Relaxed structures: amorphous Si64La36 oxynitride with 20% N

A learned potential made each cell by melting and quenching, and set its density. DFT then relaxed only the atoms.

A cell of the glass (La10N10O38Si19), relaxed in r2SCAN:
77
Lattice="10.2969 0 0 0 10.2969 0 0 0 10.2969" pbc="T T T"
O 4.436 5.266 0.026
O 0.95 5.686 0.131
O 1.803 0.72 0.473
O 9.781 8.522 0.721
Si 6.171 1.448 0.824
O 5.05 2.591 1.002
Si 8.235 8.107 1.125
La 9.951 1.685 1.258
O 1.817 3.445 1.335
O 8.26 6.506 1.308
O 7.533 2.095 1.371
O 5.326 7.654 1.355
La 6.403 4.506 1.623
O 5.471 0.178 1.715
O 2.755 7.195 1.93
La 3.194 1.571 2.236
Si 5.866 8.979 2.277
N 7.575 9.024 2.436
Si 4.228 7.136 2.533
O 9.412 3.794 2.633
La 0.555 5.894 2.604
O 4.592 5.589 3.022
O 1.109 1.203 3.136
N 4.881 8.37 3.563
N 8.868 1.304 3.725
Si 8.577 3.004 3.772
O 7.04 3.563 3.8
Si 8.275 9.928 3.782
O 2.138 5.104 3.922
O 4.019 3.088 3.963
Si 3.625 4.633 4.079
N 9.832 9.279 4.149
Si 0.159 0.572 4.279
O 3.131 10.147 4.486
O 9.889 6.127 4.843
Si 4.079 8.937 4.952
N 7.281 9.666 5.089
O 9.077 3.526 5.299
O 4.323 5.158 5.494
O 3.51 7.6 5.695
O 0.63 0.967 5.771
Si 9.501 5.009 5.936
La 6.455 4.04 6.003
La 8.919 8.096 6.072
La 3.303 1.44 6.235
O 4.887 9.584 6.217
Si 6.381 10.253 6.346
O 2.339 3.451 6.384
O 8.113 5.659 6.59
Si 3.914 6.311 6.61
N 5.998 1.577 6.696
N 0.13 4.653 7.286
O 2.452 6.026 7.31
Si 1.796 4.528 7.416
La 10.122 2.047 7.634
O 7.138 9.488 7.625
N 5.056 6.163 7.807
O 7.865 2.937 7.98
O 2.116 0.932 8.167
Si 6.429 2.189 8.236
O 5.311 3.442 8.353
O 9.494 7.746 8.414
O 2.222 3.967 8.906
Si 5.337 5.01 9.004
La 8.986 5.486 9.123
Si 7.538 9.983 9.137
N 9.208 0.117 9.155
O 1.32 8.942 9.204
Si 10.012 8.927 9.412
Si 2.338 10.266 9.445
N 6.457 0.993 9.484
O 3.709 9.456 9.622
O 6.84 4.999 9.653
La 3.183 7.213 9.795
O 10.187 3.362 9.856
O 7.338 8.692 10.143
Si 1.328 4.095 10.259

A cell of the glass (La12N10O41Si19), relaxed in r2SCAN:
82
Lattice="10.5483 0 0 0 10.5483 0 0 0 10.5483" pbc="T T T"
O 4.635 5.377 0.107
Si 4.916 0.657 0.157
La 9.174 7.298 0.192
O 4.661 2.21 0.524
N 10.439 1.193 1
N 0.97 3.791 1.104
O 8.088 10.422 1.14
La 6.409 3.741 1.43
O 10.413 9.065 1.392
N 5.285 10.165 1.451
Si 4.163 5.953 1.566
O 2.775 9.137 1.559
O 2.518 6.103 1.675
O 7.559 6.37 1.75
Si 9.646 10.45 1.75
O 10.485 6.248 1.929
N 4.978 7.44 1.88
Si 10.539 2.607 2.004
Si 1.182 5.184 2.043
O 9.052 3.348 2.179
Si 6.805 10.277 2.204
Si 4.253 9.011 2.28
Si 6.558 7.349 2.637
O 4.668 4.874 2.666
O 6.756 1.282 2.825
N 7.122 8.896 3.083
La 1.361 7.993 3.34
O 9.495 0.038 3.369
N 0.673 2.13 3.525
O 1.17 4.857 3.634
La 8.827 5.246 3.759
N 4.168 9.135 3.946
O 6.683 3.608 4.107
O 6.69 6.577 4.09
Si 0.161 0.693 4.276
Si 6.533 2.019 4.258
O 10.197 7.03 4.691
N 1.162 9.971 4.712
O 5.051 1.633 4.81
O 3.047 6.826 4.823
La 4.941 5.278 5.107
O 7.64 1.372 5.239
Si 3.884 8.169 5.257
La 1.218 3.466 5.394
O 9.275 3.662 5.631
La 7.201 8.628 5.558
O 10.16 1.265 5.77
O 2.698 1.139 6.069
Si 4.122 1.898 6.097
Si 8.825 2.153 6.06
O 5.155 7.501 6.105
Si 2 10.183 6.13
O 3.669 3.447 6.191
O 8.342 6.306 6.234
Si 9.793 7.068 6.261
O 3.1 9.03 6.435
N 9.466 8.604 6.839
O 0.401 6.204 7.134
O 4.952 1.496 7.445
O 1.134 10.242 7.538
O 8.305 2.203 7.556
O 5.631 5.12 7.622
O 5.921 9.49 7.615
Si 10.417 9.281 7.992
La 7.958 4.708 8.09
Si 5.223 0.143 8.393
O 2.892 6.42 8.372
Si 1.321 6.584 8.473
La 5.241 7.194 8.621
O 0.756 8.099 8.902
La 4.253 3.688 8.995
O 1.943 3.452 9.056
O 9.775 10.066 9.238
O 7.546 6.734 9.259
O 9.82 3.574 9.447
N 3.9 10.511 9.485
O 6.249 0.672 9.622
La 8.564 1.569 9.747
O 0.65 5.713 9.711
O 6.922 3.49 9.844
Si 0.731 4.031 9.942
La 1.635 10.225 10.369

A cell of the glass (La10N10O40Si20), relaxed in r2SCAN:
80
Lattice="10.4187 0 0 0 10.4187 0 0 0 10.4187" pbc="T T T"
O 5.642 0.622 0.123
O 2.417 1.788 0.094
O 7.283 6.39 0.054
O 4.355 6.466 0.386
N 8.013 3.768 0.52
Si 4.793 7.959 0.711
O 3.339 8.718 0.985
Si 7.575 5.23 1.232
Si 2.065 7.594 1.187
La 7.513 1.601 1.474
La 8.793 8.222 1.469
La 3.978 4.58 1.641
La 1.295 0.431 1.843
O 5.94 8.093 1.819
O 0.826 8.488 1.774
O 6.214 4.924 2.134
O 9.462 0.342 2.338
N 8.621 6.066 2.294
O 2.503 6.547 2.385
O 2.071 3.61 2.817
La 0.293 5.287 3.003
O 6.186 2.016 3.249
Si 6.084 8.695 3.34
N 7.559 9.421 3.258
O 4.725 9.648 3.358
O 3.383 1.57 3.667
Si 8.851 10.314 3.866
Si 2.151 2.616 4.105
N 0.708 1.777 4.295
O 9.273 3.937 4.26
O 5.762 7.454 4.32
Si 4.136 0.316 4.427
La 6.943 5.212 4.39
O 4.47 4.968 4.533
O 9.989 9.497 4.642
N 8.385 1.336 4.716
Si 6.682 1.851 4.791
O 0.924 6.485 4.836
La 3.369 7.456 4.771
Si 9.682 2.507 4.914
O 2.858 9.906 5.013
N 5.477 0.652 5.494
O 6.698 3.27 5.523
O 2.579 3.391 5.473
Si 3.718 4.483 5.886
La 0.932 10.351 6.241
O 7.241 9.052 6.257
Si 0.468 6.737 6.363
O 9.36 7.373 6.403
O 10.054 2.758 6.516
O 3.157 5.868 6.518
Si 5.791 9.75 6.596
O 4.565 8.724 6.747
O 1.455 7.914 6.935
O 4.47 3.762 7.159
O 0.483 5.305 7.179
Si 8.446 8.467 7.165
Si 10.287 3.878 7.693
O 9.281 9.758 7.8
O 2.184 1.031 8.047
O 6.067 0.059 8.076
N 5.565 6.068 8.206
O 8.879 4.295 8.354
La 3.278 7.221 8.449
O 7.814 7.68 8.405
Si 5.25 4.482 8.46
O 6.456 3.43 8.667
O 0.783 3.105 8.814
La 4.267 1.767 8.857
Si 6.545 7.005 9.148
Si 9.119 0.32 9.203
N 8.262 1.69 9.197
Si 1.293 1.606 9.322
Si 7.979 3.305 9.299
Si 6.351 9.944 9.605
O 4.252 3.997 9.688
N 5.595 8.414 9.682
N 0.213 0.451 9.935
O 7.954 9.768 10.076
O 1.698 6.94 10.199

A cell of the glass (La12N10O41Si19), relaxed in r2SCAN:
82
Lattice="10.5483 0 0 0 10.5483 0 0 0 10.5483" pbc="T T T"
O 5.546 5.383 0.039
N 10.17 6.612 0.034
O 3.825 0.534 0.124
La 10.496 0.836 0.63
N 0.334 3.182 0.592
La 4.572 8.684 0.653
O 6.836 8.168 0.762
O 7.122 1.346 1.017
O 2.685 4.313 1.141
Si 9.795 6.861 1.63
Si 3.627 0.983 1.706
O 2.219 1.761 1.738
Si 1.552 3.307 1.737
O 9.142 8.378 2.009
O 4.84 2.045 2.083
La 4.727 4.7 2.099
N 8.224 6.105 2.077
Si 7.603 7.771 2.108
O 0.816 9.768 2.258
Si 6.495 2.031 2.384
O 4.631 7.141 2.417
N 6.916 3.613 2.538
N 3.604 10.085 2.523
O 0.426 6.431 2.624
O 9.809 1.629 2.937
Si 7.917 4.763 3.193
Si 2.13 9.644 3.217
N 1.3 3.532 3.475
O 6.996 8.402 3.498
O 6.701 1.051 3.69
Si 3.75 7.086 3.781
N 2.298 7.993 3.809
Si 10.292 2.861 3.887
O 9.259 4.153 3.9
N 3.449 5.453 3.971
Si 0.892 7.075 4.038
La 9.772 10.182 4.307
O 7.137 5.534 4.415
O 1.563 10.483 4.518
Si 2.204 4.549 4.603
O 10.246 7.868 4.768
O 4.692 7.92 4.924
Si 6.233 8.413 4.922
O 1.125 5.778 5.07
Si 6.072 0.98 5.23
O 4.539 1.408 5.411
O 10.317 2.204 5.393
O 6.385 9.896 5.597
O 2.603 3.692 5.923
Si 6.698 5.778 5.973
O 7.011 7.461 6.026
La 2.072 1.401 6.204
O 5.204 5.366 6.205
O 6.934 1.858 6.278
La 9.825 6.17 6.623
O 9.463 10.055 6.858
O 7.72 5.033 6.986
La 4.847 3.333 7.111
O 1.592 9.727 7.289
La 9.003 2.468 7.474
La 3.185 8.171 7.609
O 10.194 4.42 8.043
Si 0.143 10.174 7.981
O 0.326 1.242 8.243
O 3.398 1.606 8.183
La 7.24 9.181 8.166
O 0.891 7.062 8.256
O 8.843 7.4 8.481
O 3.816 4.868 8.624
O 5.861 6.862 8.588
N 4.799 9.687 8.642
Si 4.364 0.702 9.106
O 8.004 0.668 9.209
O 5.613 1.792 9.321
Si 10.305 7.725 9.299
Si 4.689 6.016 9.357
N 10.448 9.386 9.461
O 7.72 3.22 9.575
La 1.341 4.793 9.629
La 7.816 5.558 9.793
O 3.517 7.111 9.787
Si 7.115 1.778 9.971

A cell of the glass (La10N10O40Si20), relaxed in r2SCAN:
80
Lattice="10.4187 0 0 0 10.4187 0 0 0 10.4187" pbc="T T T"
Si 5.221 3.762 0.039
O 2.094 6.517 0.202
N 1.817 9.411 0.245
Si 3.083 0.13 0.448
O 7.103 8.261 0.437
O 4.042 4.827 0.502
Si 1.277 7.895 0.627
Si 5.828 7.486 1.126
Si 0.94 2.212 1.347
O 4.42 10.288 1.339
O 5.575 3.019 1.433
O 8.252 4.279 1.447
O 2.421 1.4 1.452
La 8.834 9.228 1.497
O 6.294 6.029 1.798
O 10.269 1.257 2.136
O 1.227 3.597 2.233
O 0.831 7.856 2.204
O 8.826 6.744 2.296
O 6.891 0.207 2.401
Si 7.715 5.605 2.417
O 5.528 8.312 2.507
Si 5.388 9.946 2.623
La 3.618 3.621 2.825
La 7.453 2.438 2.99
La 0.394 5.73 3.105
O 2.84 5.93 3.388
O 7.759 4.893 3.865
La 0.94 10.265 3.946
O 9.228 9.362 4.045
N 4.838 10.393 4.13
O 5.66 2.83 4.448
O 2.935 8.471 4.596
Si 2.885 6.832 4.72
N 3.119 3.119 5.154
O 8.328 2.097 5.255
O 1.376 6.517 5.335
Si 3.903 9.67 5.296
N 0.6 1.783 5.486
O 9.341 6.96 5.456
Si 9.106 8.675 5.524
O 2.645 0.318 5.696
Si 4.706 3.001 5.777
O 3.951 6.39 5.788
La 6.585 0.512 5.913
Si 2.206 1.949 5.929
Si 9.618 2.356 6.214
O 7.699 8.916 6.219
La 7.697 5.424 6.415
Si 0.35 7.209 6.44
N 0.191 8.909 6.361
O 5.264 4.373 6.523
O 4.74 9.257 6.593
O 9.623 3.899 6.754
N 4.852 1.765 6.914
Si 4.523 5.729 7.162
O 5.901 6.529 7.43
O 9.436 1.45 7.641
O 2.337 2.178 7.615
N 0.36 6.409 7.889
Si 3.937 1.736 8.323
O 7.079 0.503 8.429
N 3.412 5.589 8.404
O 8.211 7.133 8.373
La 1.206 4.23 8.549
La 1.024 10.347 8.476
La 6.204 8.547 8.55
Si 8.455 1.123 8.958
Si 9.576 6.685 9.034
N 3.39 0.459 9.238
O 4.477 2.902 9.328
O 9.271 5.097 9.628
O 9.335 0.063 9.803
O 8.31 2.545 9.81
O 6.585 4.454 9.807
Si 3.624 6.183 9.986
O 0.75 2.601 10.207
Si 8.118 4.088 10.226
O 10.196 7.641 10.244
N 4.732 7.382 10.293

A cell of the glass (La12N10O41Si19), relaxed in r2SCAN:
82
Lattice="10.5483 0 0 0 10.5483 0 0 0 10.5483" pbc="T T T"
O 4.19 9.233 0.092
Si 4.314 7.552 0.414
La 0.447 7.745 0.37
O 6.354 1.027 0.549
Si 2.965 10.231 0.454
O 6.862 3.594 0.733
Si 5.678 2.491 0.823
O 9.852 5.55 0.927
O 5.904 7.482 0.916
O 1.556 9.682 0.949
O 1.418 3.778 1.361
La 7.407 5.727 1.428
N 3.108 7.078 1.539
O 3.417 0.584 1.74
La 7.108 9.647 1.743
Si 10.528 4.342 1.773
O 9.543 3.024 1.856
O 5.01 2.526 2.326
O 9.521 9.711 2.261
La 0.802 1.16 2.357
Si 4.039 1.419 3.009
Si 3.378 7.075 3.217
O 0.27 7.631 3.195
O 10.493 4.9 3.333
O 7.434 1.032 3.415
O 6.776 4.592 3.397
O 4.839 6.298 3.414
N 8.134 7.69 3.46
Si 9.552 8.703 3.54
O 2.748 2.087 3.659
O 3.755 8.494 3.969
N 4.888 0.367 4.118
Si 0.441 6.259 4.146
La 8.673 3.059 4.211
O 0.067 1.93 4.344
N 2.208 6.231 4.272
Si 5.708 5.342 4.359
Si 6.416 0.929 4.659
Si 8.21 6.983 5.03
N 9.737 9.464 5.057
Si 3.927 9.729 5.061
O 2.386 10.302 5.193
O 6.243 2.469 5.284
O 6.8 6.098 5.366
N 9.805 6.331 5.438
N 4.488 4.672 5.454
Si 2.843 5.51 5.741
O 7.208 0.1 5.843
La 1.866 2.074 5.861
Si 8.447 9.589 6.12
O 1.689 4.426 6.158
O 7.741 8.093 6.194
Si 5.225 3.338 6.307
O 8.814 3.372 6.527
N 4.569 9.45 6.599
La 1.103 9.056 6.676
N 2.908 6.715 6.938
O 4.229 2.269 6.956
O 6.308 4.036 7.341
La 5.468 7.429 7.271
La 10.4 4.985 7.649
O 1.105 0.634 7.707
Si 7.722 3.28 7.737
O 9.025 9.747 7.661
O 7.293 1.814 8.284
La 5.236 0.462 8.381
Si 2.609 6.935 8.592
O 1.646 2.98 8.711
O 6.691 8.958 8.656
O 8.588 4.006 8.922
O 1.772 8.325 8.864
Si 8.289 9.049 9.013
Si 1.401 1.416 9.106
O 1.46 5.867 9.203
O 9.093 7.686 9.385
N 4.07 6.742 9.464
O 2.811 0.673 9.691
O 4.599 2.759 10.214
O 0.312 1.347 10.294
La 8.587 1.948 10.343
La 2.952 4.321 10.308
O 8.407 10.039 10.299
